Relaxed surfaces of GeSbP3O12 (R-3)

Miller indices refer to the conventional cell with roughly a = 8.2 Å, c = 21.7 Å. A slab's termination, or an adsorbate's site, needn't be the most stable one. Unless it was free, the lattice is the bulk crystal's, which may come from another functional.

A (01-12) slab (4 Ge, 48 O, 12 P and 4 Sb atoms), relaxed in r2SCAN:
68
Lattice="8.1617 0 0 0 8.6916 0 0 0 26.2161" pbc="T T F"
O 2.936 1.877 6.959
O 0.138 5.942 7.399
O 2.661 5.862 7.965
P 2.778 1.364 8.306
P 1.147 5.511 8.348
O 2.971 8.452 8.361
O 1.217 3.983 8.697
O 1.328 1.413 8.927
O 6.809 3.781 8.932
O 6.96 1.294 8.995
Sb 3.869 6.926 9.039
O 5.603 7.876 9.009
O 4.838 5.227 9.088
Ge 0.081 2.647 9.2
O 3.781 1.962 9.34
O 1.118 6.266 9.761
P 6.379 0.216 9.898
P 5.874 4.449 9.933
O 7.552 8.175 10.574
O 6.629 5.492 10.786
O 5.218 3.494 10.914
O 3.583 6.908 10.946
O 5.486 0.772 11.002
O 0.158 2.779 11
Ge 4.072 2.027 11.13
Sb 0.04 6.506 11.339
O 2.637 3.236 11.41
O 2.892 0.602 11.472
P 1.227 3.414 11.917
P 2.938 7.877 12.012
O 0.931 4.914 12.099
O 1.474 7.473 12.249
O 7.116 6.954 12.913
O 4.395 2.082 12.974
O 3.766 7.637 13.242
O 1.046 2.765 13.303
O 6.688 2.246 13.967
O 7.23 4.805 14.117
P 5.224 1.842 14.205
P 6.934 6.305 14.299
O 5.27 0.426 14.744
O 5.524 6.483 14.806
Sb 8.122 3.213 14.877
Ge 4.09 7.692 15.086
O 2.675 0.256 15.214
O 8.004 6.94 15.216
O 4.579 2.812 15.27
O 2.943 6.225 15.303
O 1.533 4.227 15.43
O 0.61 1.544 15.643
P 1.782 0.812 16.319
P 2.288 5.27 16.283
O 7.044 3.453 16.455
O 4.38 7.757 16.876
Ge 8.08 7.072 17.016
O 3.324 4.492 17.128
O 2.559 1.843 17.207
Sb 4.292 2.793 17.178
O 1.201 8.425 17.221
O 1.353 5.939 17.284
O 6.833 8.306 17.289
O 6.945 5.736 17.519
O 5.191 1.268 17.856
P 7.014 4.208 17.868
P 5.384 8.355 17.91
O 5.501 3.857 18.251
O 8.023 3.777 18.817
O 5.226 7.842 19.257

A (01-12) slab (4 Ge, 48 O, 12 P and 4 Sb atoms), relaxed in r2SCAN with the first 26 atoms held:
68
Lattice="8.1617 0 0 0 8.6916 0 0 0 26.3166" pbc="T T F"
O 6.527 5.627 10.995
O 5.302 3.504 11.182
O 5.5 0.896 11.276
Ge 4.081 2.112 11.386
O 2.668 3.324 11.46
Sb 0 6.59 11.471
O 2.88 0.691 11.594
P 1.203 3.45 11.834
P 2.944 7.904 11.949
O 0.923 4.959 12.03
O 1.511 7.481 12.315
O 7.21 6.955 13.13
O 3.889 7.541 13.079
O 4.272 2.178 13.237
O 0.952 2.764 13.187
O 6.65 2.238 14.002
O 7.239 4.76 14.286
P 5.218 1.816 14.367
P 6.958 6.269 14.482
O 5.282 0.337 14.722
Sb 0 3.129 14.846
O 5.493 6.395 14.856
Ge 4.081 7.607 14.931
O 2.661 0.131 15.041
O 2.86 6.215 15.135
O 1.634 4.092 15.322
O 5.175 7.773 6.098
O 3.015 0.887 7.435
Sb 4.26 8.049 7.604
O 1.437 2.814 8.1
O 2.84 6.944 8.228
P 2.393 1.658 8.664
O 6.811 1.304 9.061
O 4.954 5.136 9.123
Ge 0.014 2.473 9.218
O 7.071 3.889 9.175
O 5.302 8.103 9.251
O 1.293 0.896 9.396
O 3.64 2.004 9.481
O 2.412 4.779 9.5
P 2.402 6.221 9.553
O 0.955 6.755 9.774
P 6.253 0.302 10.096
P 5.878 4.501 10.068
O 3.306 6.985 10.698
O 7.378 8.228 10.737
O 0.222 2.707 10.953
O 7.94 7.012 15.364
O 0.784 1.491 15.58
O 4.856 2.734 15.618
P 1.909 0.725 16.221
P 2.283 5.218 16.249
O 7.207 2.964 16.543
P 5.76 3.498 16.764
O 5.75 4.94 16.817
O 4.521 7.715 16.836
O 6.869 0.132 16.921
O 2.86 1.616 17.066
O 1.091 5.83 17.142
Ge 8.148 7.246 17.099
O 3.208 4.583 17.193
O 1.351 8.415 17.256
P 5.769 8.061 17.653
O 5.321 2.775 18.089
O 6.724 6.905 18.217
Sb 3.901 1.67 18.713
O 5.147 0.14 18.882
O 2.987 1.946 20.218
